Relaxed surfaces of Hf4AsTe7 (P3m1)

Miller indices refer to the conventional cell with roughly a = 7.8 Å, c = 6.9 Å. A slab's termination, or an adsorbate's site, needn't be the most stable one. Unless it was free, the lattice is the bulk crystal's, which may come from another functional.

A (0001) slab (2 As, 8 Hf and 14 Te atoms), relaxed in r2SCAN with the first 8 atoms held:
24
Lattice="7.9031 0 0 -3.9516 6.8443 0 0 0 25.4107" pbc="T T F"
As 0 0 10.785
Te 3.952 0.007 11.042
Te 1.982 3.419 11.042
Te 5.921 3.419 11.042
Te 1.985 1.146 14.369
Te 5.918 1.146 14.369
Te 3.952 4.552 14.369
Te 0 4.563 14.467
Te 1.992 1.15 7.495
Te 5.911 1.15 7.495
Te 3.952 4.544 7.495
Te 0 4.563 7.59
Hf 0 2.19 9.328
Hf 3.952 2.281 9.281
Hf -2.055 5.749 9.328
Hf 2.055 5.749 9.328
Hf 3.952 2.281 16.145
Hf 0 2.197 16.207
Hf -2.049 5.746 16.207
Hf 2.049 5.746 16.207
As 0 0 17.635
Te 3.952 0.011 17.923
Te 1.985 3.417 17.923
Te 5.918 3.417 17.923
